Relaxed surfaces of KCu4As2 (R-3m)

Miller indices refer to the conventional cell with roughly a = 4.1 Å, c = 25.3 Å. A slab's termination, or an adsorbate's site, needn't be the most stable one. Unless it was free, the lattice is the bulk crystal's, which may come from another functional.

A (0001) slab (4 As, 8 Cu and 2 K atoms), relaxed in r2SCAN:
14
Lattice="4.086 0 0 0 7.0772 0 0 0 24.1912" pbc="T T F"
K 0 7.043 8.072
As 0 2.385 10.136
As 2.043 5.87 10.195
Cu 2.043 1.175 10.748
Cu 0 4.718 10.724
Cu 2.043 3.535 11.508
Cu 0 0.001 11.589
Cu 0 2.358 12.602
Cu 2.043 5.902 12.683
Cu 2.043 1.184 13.443
Cu 0 4.718 13.467
As 2.043 3.566 13.997
As 0 7.051 14.056
K 0 2.393 16.119

A (0001) slab with H added as an adsorbate (8 As, 16 Cu, 1 H and 4 K atoms), relaxed in r2SCAN with the first 14 atoms held:
29
Lattice="4.086 7.0772 0 -4.086 7.0772 0 0 0 24.1912" pbc="T T F"
K 0 7.043 6.822
K 0 14.121 6.822
As 0 2.385 8.886
As -2.043 5.87 8.945
As 2.043 5.87 8.945
As 0 9.462 8.886
Cu 0 4.718 9.474
Cu -2.043 8.252 9.498
Cu 2.043 8.252 9.498
Cu 0 11.796 9.474
Cu 0 0.001 10.339
Cu 0 7.078 10.339
Cu -2.043 10.612 10.258
Cu 2.043 10.612 10.258
Cu -0.006 2.354 11.357
Cu -2.036 5.892 11.427
Cu 2.041 5.889 11.43
Cu -0.002 9.45 11.356
Cu -0.003 4.703 12.212
Cu -2.04 8.255 12.167
Cu 2.033 8.254 12.174
Cu 0.009 11.801 12.214
As 2.049 3.55 12.735
As -0.002 7.054 12.795
As 2.04 10.616 12.765
As -0.002 14.147 12.795
K 0.084 2.387 15.246
K -0.078 9.433 15.244
H -2.04 9.344 16.634

A (0001) slab with H added as an adsorbate (8 As, 16 Cu, 1 H and 4 K atoms), relaxed in r2SCAN with the first 14 atoms held:
29
Lattice="4.086 7.0772 0 -4.086 7.0772 0 0 0 24.1912" pbc="T T F"
K 0 7.043 6.822
K 0 14.121 6.822
As 0 2.385 8.886
As -2.043 5.87 8.945
As 2.043 5.87 8.945
As 0 9.462 8.886
Cu 0 4.718 9.474
Cu -2.043 8.252 9.498
Cu 2.043 8.252 9.498
Cu 0 11.796 9.474
Cu 0 0.001 10.339
Cu 0 7.078 10.339
Cu -2.043 10.612 10.258
Cu 2.043 10.612 10.258
Cu 0 2.333 11.343
Cu 0 9.574 11.305
Cu -2.07 5.902 11.404
Cu 2.07 5.902 11.404
Cu 0 4.683 12.177
Cu -2.034 8.252 12.206
Cu 2.034 8.252 12.206
Cu 0 11.849 12.303
As -2.02 10.622 12.739
As 2.02 10.622 12.739
As 0 0.006 12.815
As 0 7.134 12.856
H 0 5.676 13.572
K 0 2.413 14.863
K 0 9.587 14.919

A (0001) slab with H added as an adsorbate (8 As, 16 Cu, 1 H and 4 K atoms), relaxed in r2SCAN with the first 14 atoms held:
29
Lattice="4.086 7.0772 0 -4.086 7.0772 0 0 0 24.1912" pbc="T T F"
K 0 7.043 6.822
K 0 14.121 6.822
As 0 2.385 8.886
As -2.043 5.87 8.945
As 2.043 5.87 8.945
As 0 9.462 8.886
Cu 0 4.718 9.474
Cu -2.043 8.252 9.498
Cu 2.043 8.252 9.498
Cu 0 11.796 9.474
Cu 0 0.001 10.339
Cu 0 7.078 10.339
Cu -2.043 10.612 10.258
Cu 2.043 10.612 10.258
Cu 0 2.62 11.336
Cu 0.003 9.403 11.336
Cu -2.041 6.013 11.463
Cu 2.04 6.011 11.462
Cu 0 11.807 12.04
Cu -0.002 4.906 12.345
Cu -2.081 8.399 12.266
Cu 2.085 8.396 12.267
As 0.002 0.081 12.79
As -2.026 3.697 12.76
As 2.024 3.7 12.76
As 0.001 7.227 12.821
H 0.002 13.444 14.121
K -0.001 2.542 14.896
K -0.001 9.652 14.879

A (0001) slab (8 As, 16 Cu and 4 K atoms), relaxed in r2SCAN with the first 14 atoms held:
28
Lattice="4.086 7.0772 0 -4.086 7.0772 0 0 0 24.1912" pbc="T T F"
K 0 7.043 6.822
K 0 14.121 6.822
As 0 2.385 8.886
As -2.043 5.87 8.945
As 2.043 5.87 8.945
As 0 9.462 8.886
Cu 0 4.718 9.474
Cu -2.043 8.252 9.498
Cu 2.043 8.252 9.498
Cu 0 11.796 9.474
Cu 0 0.001 10.339
Cu 0 7.078 10.339
Cu -2.043 10.612 10.258
Cu 2.043 10.612 10.258
Cu 0 2.355 11.346
Cu 0 9.435 11.346
Cu -2.042 5.902 11.426
Cu 2.043 5.902 11.426
Cu 0 4.715 12.209
Cu -2.042 8.259 12.193
Cu 2.042 8.258 12.193
Cu 0.001 11.795 12.211
As -2.043 3.564 12.744
As 2.044 3.565 12.744
As 0 7.045 12.802
As 0 14.125 12.802
K 0 2.388 14.86
K 0 9.461 14.86

A (0001) slab with CO added as an adsorbate (8 As, 1 C, 16 Cu, 4 K and 1 O atoms), relaxed in r2SCAN with the first 14 atoms held:
30
Lattice="4.086 7.0772 0 -4.086 7.0772 0 0 0 24.1912" pbc="T T F"
K 0 7.043 6.822
K 0 14.121 6.822
As 0 2.385 8.886
As -2.043 5.87 8.945
As 2.043 5.87 8.945
As 0 9.462 8.886
Cu 0 4.718 9.474
Cu -2.043 8.252 9.498
Cu 2.043 8.252 9.498
Cu 0 11.796 9.474
Cu 0 0.001 10.339
Cu 0 7.078 10.339
Cu -2.043 10.612 10.258
Cu 2.043 10.612 10.258
Cu -0.016 2.354 11.347
Cu 0.015 9.425 11.345
Cu -2.045 5.911 11.427
Cu 2.041 5.886 11.433
Cu -0.016 4.711 12.225
Cu 2.044 8.236 12.208
Cu -2.046 8.276 12.2
Cu 0.01 11.782 12.216
As 2.038 3.58 12.737
As -2.045 3.543 12.757
As -0.015 7.043 12.796
As 0.012 14.112 12.793
K 0.03 2.333 14.868
K -0.04 9.429 14.865
C 1.94 4.502 15.761
O 2.092 5.626 15.867

A (0001) slab with CO added as an adsorbate (8 As, 1 C, 16 Cu, 4 K and 1 O atoms), relaxed in r2SCAN with the first 14 atoms held:
30
Lattice="4.086 7.0772 0 -4.086 7.0772 0 0 0 24.1912" pbc="T T F"
K 0 7.043 6.822
K 0 14.121 6.822
As 0 2.385 8.886
As -2.043 5.87 8.945
As 2.043 5.87 8.945
As 0 9.462 8.886
Cu 0 4.718 9.474
Cu -2.043 8.252 9.498
Cu 2.043 8.252 9.498
Cu 0 11.796 9.474
Cu 0 0.001 10.339
Cu 0 7.078 10.339
Cu -2.043 10.612 10.258
Cu 2.043 10.612 10.258
Cu 0 9.378 11.348
Cu 0 2.426 11.351
Cu -2.05 5.916 11.429
Cu 2.05 5.916 11.429
Cu 0 11.735 12.126
Cu -2.084 8.268 12.217
Cu 2.084 8.268 12.217
Cu 0 4.801 12.261
As -2.006 3.578 12.733
As 2.006 3.578 12.733
As 0 7.134 12.828
As 0 14.053 12.796
K 0 2.285 14.858
K 0 9.758 14.884
C 0 13.012 15.655
O 0 13.951 16.318
